Relaxed surfaces of V2WO8 (Pmmn)

Miller indices refer to the conventional cell with roughly a = 19.1 Å, b = 3.6 Å, c = 4.0 Å. A slab's termination, or an adsorbate's site, needn't be the most stable one. Unless it was free, the lattice is the bulk crystal's, which may come from another functional.

A (001) slab (48 O, 12 V and 6 W atoms), relaxed in r2SCAN+rVV10:
66
Lattice="3.6621 0 0 0 19.0258 0 0 0 26.8573" pbc="T T F"
O 0.916 14.269 7.194
O 0.916 10.595 7.254
O 0.916 17.944 7.254
V 0.916 10.634 8.813
V 0.916 17.905 8.813
W 0.916 14.269 8.875
O 2.747 2.928 9.243
O 2.747 6.584 9.243
O 2.747 10.188 9.225
O 0.916 12.349 9.191
O 0.916 16.19 9.191
O 2.747 18.35 9.225
O 0.916 0.892 9.312
O 0.916 4.756 9.263
O 0.916 8.621 9.312
O 2.747 14.269 9.295
W 2.747 4.756 9.726
V 2.747 1.18 9.755
V 2.747 8.333 9.755
O 2.747 1.238 11.33
O 2.747 8.275 11.33
O 0.916 14.269 11.313
O 2.747 4.756 11.434
O 0.916 10.628 11.387
O 0.916 17.911 11.387
V 0.916 10.652 12.964
W 0.916 14.269 13.021
V 0.916 17.887 12.964
O 0.916 12.387 13.33
O 0.916 16.152 13.33
O 0.916 4.756 13.436
O 2.747 10.294 13.372
O 2.747 14.269 13.422
O 2.747 18.245 13.372
O 0.916 0.781 13.485
O 2.747 2.874 13.527
O 2.747 6.639 13.527
O 0.916 8.732 13.485
W 2.747 4.756 13.836
V 2.747 1.139 13.894
V 2.747 8.374 13.894
O 0.916 14.269 15.423
O 2.747 1.115 15.471
O 2.747 4.756 15.545
O 2.747 8.398 15.471
O 0.916 10.751 15.528
O 0.916 17.787 15.528
V 0.916 10.693 17.102
W 0.916 14.269 17.131
V 0.916 17.846 17.102
O 2.747 10.404 17.545
O 2.747 18.134 17.545
O 0.916 0.675 17.632
O 0.916 4.756 17.563
O 0.916 8.837 17.632
O 0.916 12.441 17.614
O 2.747 14.269 17.594
O 0.916 16.097 17.614
O 2.747 2.836 17.666
O 2.747 6.677 17.666
V 2.747 1.121 18.045
W 2.747 4.756 17.982
V 2.747 8.392 18.045
O 2.747 1.082 19.603
O 2.747 8.431 19.603
O 2.747 4.756 19.664

A (001) slab (48 O, 12 V and 6 W atoms), relaxed in r2SCAN+rVV10 with the first 22 atoms held:
66
Lattice="3.6621 0 0 0 19.0258 0 0 0 25.236" pbc="T T F"
O 2.747 1.159 11.397
O 2.747 4.756 11.437
O 2.747 8.354 11.397
O 0.916 10.672 11.435
O 0.916 14.269 11.395
O 0.916 17.867 11.435
V 0.916 10.66 13.016
V 0.916 17.878 13.016
W 0.916 14.269 13.127
O 0.916 4.756 13.377
O 2.747 10.301 13.398
O 0.916 12.389 13.396
O 0.916 16.149 13.396
O 2.747 18.238 13.398
O 0.916 0.788 13.459
O 2.747 2.876 13.461
O 2.747 6.636 13.461
O 0.916 8.725 13.459
O 2.747 14.269 13.48
W 2.747 4.756 13.731
V 2.747 1.147 13.841
V 2.747 8.365 13.841
O 0.916 14.269 7.124
O 0.916 10.669 7.182
O 0.916 17.87 7.182
O 2.747 4.756 7.717
O 2.747 2.03 8.163
O 2.747 7.483 8.163
V 0.916 10.72 8.738
V 0.916 17.819 8.738
W 0.916 14.269 8.804
O 2.747 10.388 9.201
O 0.916 12.399 9.2
O 2.747 14.269 9.244
O 0.916 16.14 9.2
O 2.747 18.151 9.201
O 2.747 2.755 9.369
W 2.747 4.756 9.426
O 2.747 6.758 9.369
O 0.916 0.64 9.479
O 0.916 8.873 9.479
O 0.916 4.756 9.71
V 2.747 0.927 9.795
V 2.747 8.585 9.795
O 2.747 1.269 15.615
O 2.747 4.756 15.595
O 2.747 8.244 15.615
O 0.916 10.683 15.636
O 0.916 14.269 15.558
O 0.916 17.856 15.636
V 0.916 10.659 17.212
V 0.916 17.88 17.212
V 2.747 1.193 17.338
V 2.747 8.32 17.338
W 0.916 14.269 17.261
W 2.747 4.756 17.431
O 0.916 4.756 17.49
O 0.916 0.842 17.669
O 0.916 8.671 17.669
O 2.747 10.253 17.694
O 0.916 12.385 17.688
O 0.916 16.153 17.688
O 2.747 18.286 17.694
O 2.747 14.269 17.766
O 2.747 2.939 17.942
O 2.747 6.574 17.942
